Relaxed point defects in MgCdSn2As4 (I-4)

Each is one defect in a periodic cell, named by the atoms that it adds and removes. Nearby atoms may have rearranged, and its site needn't be the most stable one. Unless it was free, the lattice is the bulk crystal's, which may come from another functional.

Ge in place of one As atom (As63Cd16GeMg16Sn32, charge -1), relaxed in r2SCAN+rVV10:
128
Lattice="0 -12.1871 -11.9087 -12.1871 0 -11.9087 12.1871 0 -11.9087" pbc="T T T"
Cd -0.002 -9.14 -32.734
As 1.542 -10.674 -31.23
Sn -0.019 -12.182 -29.763
Mg 3.038 -9.129 -29.755
As -1.517 -10.612 -28.319
As 4.571 -10.648 -28.294
As 1.491 -7.641 -28.294
Cd -3.03 -12.162 -26.807
Cd 3.005 -12.151 -26.763
Sn 0.058 -9.21 -26.755
Sn 6.073 -9.125 -26.796
Cd -3.034 -6.099 -26.786
Cd 3.052 -6.128 -26.784
As -4.585 -10.644 -25.285
As 7.585 -10.646 -25.293
As -1.49 -7.636 -25.322
As 4.599 -7.632 -25.259
As 1.505 -4.562 -25.29
Ge 1.46 -10.767 -25.245
Sn 3 -9.203 -23.881
Mg -6.089 -12.182 -23.825
Mg 6.075 -12.183 -23.822
Sn -3.022 -9.124 -23.834
Sn 9.133 -9.143 -23.822
Mg -6.084 -6.096 -23.824
Mg -0.001 -6.117 -23.828
Sn -3.044 -3.051 -23.815
As 4.57 -10.661 -22.351
As -4.555 -7.601 -22.353
As 1.566 -7.595 -22.372
As -1.524 -4.595 -22.353
As -7.626 -10.682 -22.348
As -1.531 -10.677 -22.345
As 10.652 -10.681 -22.349
As 7.626 -7.593 -22.346
As 4.564 -4.582 -22.345
As 1.533 -1.499 -22.349
Sn 3.066 -12.174 -20.862
Cd 0.024 -9.118 -20.862
Sn 3.034 -6.091 -20.857
Sn -9.146 -12.18 -20.838
Sn -3.052 -12.166 -20.849
Cd -6.09 -9.135 -20.831
Cd 6.088 -9.14 -20.831
Sn -3.046 -6.093 -20.849
Cd -0.001 -3.047 -20.833
As -4.55 -10.675 -19.328
As 1.548 -10.676 -19.346
As 7.638 -10.676 -19.334
As -7.642 -7.604 -19.331
As -1.538 -7.604 -19.341
As 4.545 -7.59 -19.338
As 10.643 -7.59 -19.332
As -4.549 -4.583 -19.336
As 1.549 -4.579 -19.33
As 7.639 -4.579 -19.333
As -1.549 -1.508 -19.341
As 4.55 -1.497 -19.328
Sn -6.097 -12.17 -17.853
Sn 0.005 -12.183 -17.872
Mg -3.043 -9.137 -17.874
Mg 3.049 -9.139 -17.879
Mg 9.14 -9.135 -17.878
Sn -12.174 -6.094 -17.854
Sn -6.093 -6.092 -17.864
Sn -0.002 -6.088 -17.869
Sn 6.089 -6.089 -17.864
Mg -3.046 -3.045 -17.871
Mg 3.049 -3.044 -17.873
As -1.514 -10.644 -16.396
As 4.582 -10.638 -16.399
As -4.58 -7.642 -16.4
As 1.516 -7.635 -16.401
As 7.609 -7.632 -16.4
As -7.614 -4.555 -16.392
As -1.516 -4.549 -16.394
As 4.582 -4.54 -16.392
As 10.672 -4.543 -16.402
As -4.574 -1.539 -16.392
As 1.518 -1.544 -16.414
As 7.603 -1.546 -16.395
Cd 3.049 -12.184 -14.883
Sn -0.001 -9.135 -14.895
Sn 6.1 -9.139 -14.892
Cd -3.053 -6.093 -14.885
Cd 3.041 -6.083 -14.882
Sn -6.097 -3.046 -14.899
Sn 0.004 -3.034 -14.902
Sn 6.097 -3.047 -14.873
Cd 9.133 0.001 -14.878
As 1.501 -10.645 -13.38
As -1.504 -7.629 -13.378
As 4.591 -7.626 -13.384
As -4.606 -4.561 -13.384
As 7.609 -4.565 -13.381
As 1.498 -4.546 -13.379
As -7.593 -1.535 -13.38
As -1.522 -1.548 -13.386
As 4.584 -1.53 -13.399
As 10.685 -1.537 -13.379
Mg -0.002 -12.185 -11.914
Sn 3.048 -9.135 -11.909
Mg -6.097 -6.093 -11.911
Mg 0.002 -6.089 -11.916
Sn -3.059 -3.052 -11.923
Sn -9.141 -3.047 -11.911
Sn 3.055 -3.039 -11.913
Mg -0.034 -0.051 -11.87
As 7.621 -1.502 -10.45
As 1.531 -7.594 -10.438
As -1.534 -4.583 -10.447
As 4.567 -4.595 -10.447
As -4.559 -1.499 -10.442
As 1.545 -1.525 -10.414
Sn -3.043 -6.087 -8.94
Sn 3.048 -6.088 -8.934
Cd -0.002 -3.051 -8.913
Cd -6.095 -3.035 -8.923
Cd 6.091 -3.043 -8.927
Sn 9.133 -0.001 -8.939
As 1.546 -4.581 -7.422
As -1.552 -1.498 -7.429
As 4.547 -1.504 -7.424
Mg -3.046 -3.038 -5.96
Mg 3.051 -3.046 -5.961
Sn 6.097 -0.001 -5.957
As 1.515 -1.543 -4.488
Sn 0 -3.05 -2.981

Ge in place of one As atom (As63Cd16GeMg16Sn32, charge +1), relaxed in r2SCAN+rVV10:
128
Lattice="0 -12.1871 -11.9087 -12.1871 0 -11.9087 12.1871 0 -11.9087" pbc="T T T"
Cd -0.001 -9.133 -32.733
As 1.539 -10.668 -31.231
Sn -6.088 -12.184 -29.753
Sn -0.018 -12.165 -29.757
Mg 3.019 -9.125 -29.756
Sn 6.077 -12.169 -29.739
As -1.528 -10.594 -28.323
As 4.544 -10.623 -28.254
As 1.491 -7.627 -28.286
Cd -9.134 -12.17 -26.778
Cd 9.139 -12.175 -26.765
Cd -3.052 -12.149 -26.829
Cd 3.04 -6.097 -26.777
Sn 0.003 -9.172 -26.74
Sn 6.066 -9.125 -26.735
Ge 1.605 -10.688 -25.336
As -4.582 -10.639 -25.292
As 7.592 -10.642 -25.26
As -1.507 -7.607 -25.298
As 1.509 -4.547 -25.275
As 4.546 -7.624 -25.24
Mg -6.091 -12.172 -23.833
Mg 6.081 -12.171 -23.791
Sn -3.027 -9.135 -23.825
Sn 9.14 -9.132 -23.793
Mg -6.076 -6.11 -23.815
Mg 0.001 -6.094 -23.816
Mg 6.079 -6.082 -23.797
Sn -3.042 -3.04 -23.795
Sn 2.992 -9.16 -23.739
As -7.623 -10.679 -22.352
As -1.478 -10.687 -22.399
As 4.582 -10.656 -22.305
As 10.655 -10.679 -22.337
As -4.542 -7.609 -22.341
As 1.535 -7.552 -22.304
As 7.626 -7.577 -22.338
As -1.521 -4.584 -22.336
As 4.574 -4.557 -22.33
As 1.532 -1.489 -22.341
Sn -9.145 -12.169 -20.838
Sn -3.024 -12.176 -20.842
Sn 3.074 -12.172 -20.808
Sn 9.137 -12.182 -20.832
Cd -6.087 -9.144 -20.837
Cd 0 -9.135 -20.836
Cd 6.109 -9.116 -20.793
Sn -9.136 -6.102 -20.835
Sn -3.04 -6.095 -20.838
Sn 3.055 -6.056 -20.816
Cd -6.09 -3.046 -20.821
Cd 0.005 -3.035 -20.822
As -4.547 -10.674 -19.331
As 1.539 -10.671 -19.325
As 7.64 -10.678 -19.318
As -7.63 -7.615 -19.322
As -1.55 -7.612 -19.325
As 4.551 -7.577 -19.317
As 10.643 -7.58 -19.341
As -4.551 -4.595 -19.327
As 1.537 -4.57 -19.311
As 7.631 -4.561 -19.323
As -1.543 -1.5 -19.326
As 4.547 -1.483 -19.32
Mg -3.049 -9.148 -17.854
Mg 3.051 -9.135 -17.864
Mg 9.13 -9.112 -17.885
Sn 0 -6.104 -17.858
Mg 3.056 -3.05 -17.874
Mg -9.142 -3.047 -17.856
Mg -3.045 -3.049 -17.873
Sn 0.008 -12.178 -17.836
Sn -6.093 -6.101 -17.845
Sn 6.091 -6.075 -17.841
Sn 12.175 -6.082 -17.848
As -1.515 -10.639 -16.378
As 4.587 -10.631 -16.39
As -4.598 -7.661 -16.377
As 1.519 -7.636 -16.389
As 7.613 -7.619 -16.395
As -7.61 -4.554 -16.386
As -1.529 -4.568 -16.4
As 4.578 -4.532 -16.378
As 10.672 -4.521 -16.392
As -4.575 -1.554 -16.395
As 1.495 -1.571 -16.432
As 7.6 -1.523 -16.373
Sn 0.001 -9.133 -14.879
Sn 6.1 -9.125 -14.887
Cd -3.051 -6.11 -14.876
Cd 3.045 -6.092 -14.873
Cd 9.142 -6.076 -14.881
Sn -0.004 -3.068 -14.902
Sn 6.109 -3.058 -14.866
Sn -12.182 -3.038 -14.874
Sn -6.097 -3.045 -14.881
Cd 3.036 -0.107 -14.882
As 1.503 -10.641 -13.37
As -1.505 -7.628 -13.367
As 4.593 -7.623 -13.376
As -4.591 -4.564 -13.382
As 1.503 -4.554 -13.372
As 7.615 -4.56 -13.361
As 4.614 -1.551 -13.36
As -7.594 -1.53 -13.376
As -1.532 -1.543 -13.433
As 10.684 -1.532 -13.366
Mg -0.001 -12.178 -11.906
Sn 3.049 -9.132 -11.903
Mg 0 -6.093 -11.91
Sn 3.066 -3.069 -11.894
Sn -9.138 -3.031 -11.895
Sn -3.059 -3.043 -11.899
Mg -0.007 -0.119 -11.915
As 1.532 -7.592 -10.436
As -1.529 -4.575 -10.447
As 4.583 -4.608 -10.427
As -4.552 -1.474 -10.443
As 1.572 -1.506 -10.418
As 7.622 -1.496 -10.429
Sn -3.053 -6.067 -8.924
Cd -0.011 -3.053 -8.901
Cd -6.088 -3.01 -8.903
As 1.555 -4.584 -7.42
As -1.533 -1.496 -7.415
As 4.56 -1.516 -7.402
Mg -3.062 -3.024 -5.945
As 1.525 -1.538 -4.472

Ge in place of one As atom (As63Cd16GeMg16Sn32, atomic moments summing to 0.5 μB), loosely relaxed in r2SCAN+rVV10:
128
Lattice="0 -12.1871 -11.9087 -12.1871 0 -11.9087 12.1871 0 -11.9087" pbc="T T T"
As 1.541 -10.672 -31.238
Sn -0.026 -12.166 -29.775
Sn 6.073 -12.174 -29.752
Mg 3.029 -9.128 -29.768
As -1.533 -10.604 -28.327
As 4.541 -10.628 -28.259
As 1.498 -7.634 -28.292
Cd -9.137 -12.181 -26.786
Cd -3.048 -12.156 -26.821
Cd 9.141 -12.183 -26.779
Sn 0.005 -9.163 -26.772
Sn 6.082 -9.128 -26.767
Cd 3.05 -6.107 -26.781
Ge 1.545 -10.707 -25.321
As -4.584 -10.641 -25.291
As 7.593 -10.649 -25.279
As -1.506 -7.613 -25.309
As 4.58 -7.628 -25.259
As 1.507 -4.555 -25.285
Mg -6.087 -12.176 -23.828
Mg 6.088 -12.172 -23.8
Sn 3.012 -9.156 -23.805
Sn -3.022 -9.133 -23.836
Sn 9.138 -9.139 -23.811
Mg -6.081 -6.105 -23.819
Mg 0.007 -6.104 -23.826
Mg 6.087 -6.088 -23.81
Sn -3.043 -3.047 -23.815
As -7.626 -10.681 -22.352
As -1.486 -10.688 -22.385
As -4.544 -7.609 -22.35
As -1.523 -4.594 -22.353
As 4.574 -10.66 -22.329
As 10.653 -10.682 -22.344
As 1.551 -7.569 -22.33
As 7.626 -7.588 -22.342
As 4.569 -4.571 -22.339
As 1.535 -1.497 -22.349
Sn -3.032 -12.174 -20.852
Sn -9.146 -12.176 -20.844
Sn 3.072 -12.172 -20.834
Cd -6.089 -9.139 -20.839
Cd 0.018 -9.128 -20.843
Cd 6.099 -9.129 -20.815
Cd 12.184 -9.135 -20.831
Sn -9.14 -6.101 -20.837
Sn -3.04 -6.097 -20.848
Sn 3.05 -6.072 -20.833
Cd -6.094 -3.048 -20.829
Cd 0.001 -3.044 -20.836
As -4.553 -10.675 -19.328
As 1.546 -10.676 -19.332
As 7.639 -10.68 -19.33
As -7.634 -7.614 -19.328
As -1.545 -7.611 -19.335
As 4.549 -7.589 -19.325
As 10.641 -7.588 -19.339
As -4.544 -4.589 -19.334
As 1.54 -4.574 -19.323
As 7.638 -4.569 -19.328
As -1.547 -1.507 -19.34
As 4.542 -1.493 -19.326
Sn 0.006 -12.183 -17.859
Mg -3.045 -9.143 -17.865
Mg 3.05 -9.138 -17.87
Mg 9.127 -9.121 -17.887
Sn -6.092 -6.096 -17.863
Sn 0 -6.098 -17.868
Sn 6.09 -6.078 -17.86
Mg -9.137 -3.047 -17.862
Mg -3.044 -3.046 -17.874
Mg 3.05 -3.047 -17.872
Sn -6.089 0 -17.86
As -1.513 -10.643 -16.389
As 4.583 -10.638 -16.394
As -4.589 -7.652 -16.392
As 1.515 -7.638 -16.394
As 7.606 -7.625 -16.399
As -7.609 -4.555 -16.391
As -1.525 -4.563 -16.399
As 4.576 -4.539 -16.385
As 10.675 -4.536 -16.399
As 1.479 -1.565 -16.427
As -4.575 -1.547 -16.396
As 7.595 -1.532 -16.383
Sn -0.002 -9.136 -14.887
Sn 6.097 -9.133 -14.893
Cd -3.055 -6.101 -14.88
Cd 3.044 -6.092 -14.878
Cd 9.142 -6.084 -14.885
Sn -0.012 -3.061 -14.897
Sn 6.102 -3.056 -14.877
Sn -6.096 -3.044 -14.893
Cd 3.057 -0.119 -14.899
As 1.502 -10.645 -13.376
As -1.506 -7.629 -13.374
As 4.593 -7.626 -13.38
As -4.603 -4.563 -13.382
As 1.496 -4.556 -13.377
As 7.604 -4.562 -13.372
As -1.537 -1.552 -13.412
As 4.614 -1.556 -13.352
As -7.59 -1.53 -13.378
As 10.688 -1.534 -13.374
Mg 0 -12.182 -11.911
Sn 3.049 -9.135 -11.911
Mg -0.002 -6.094 -11.912
Sn -3.064 -3.051 -11.909
Sn 3.055 -3.066 -11.901
Sn -9.137 -3.041 -11.91
Mg -0.004 -0.124 -11.908
As 1.532 -7.594 -10.439
As -1.533 -4.58 -10.445
As 4.57 -4.608 -10.433
As -4.558 -1.487 -10.438
As 1.566 -1.523 -10.408
As 7.623 -1.506 -10.441
Sn -3.049 -6.078 -8.935
Cd -0.011 -3.053 -8.904
Cd -6.092 -3.025 -8.913
Sn 9.134 0 -8.938
As 1.552 -4.582 -7.42
As -1.548 -1.498 -7.419
As 4.553 -1.511 -7.414
Sn 0.001 -6.09 -5.953
Mg -3.055 -3.032 -5.951
As 1.519 -1.541 -4.482
Sn 0.003 -3.044 -2.977
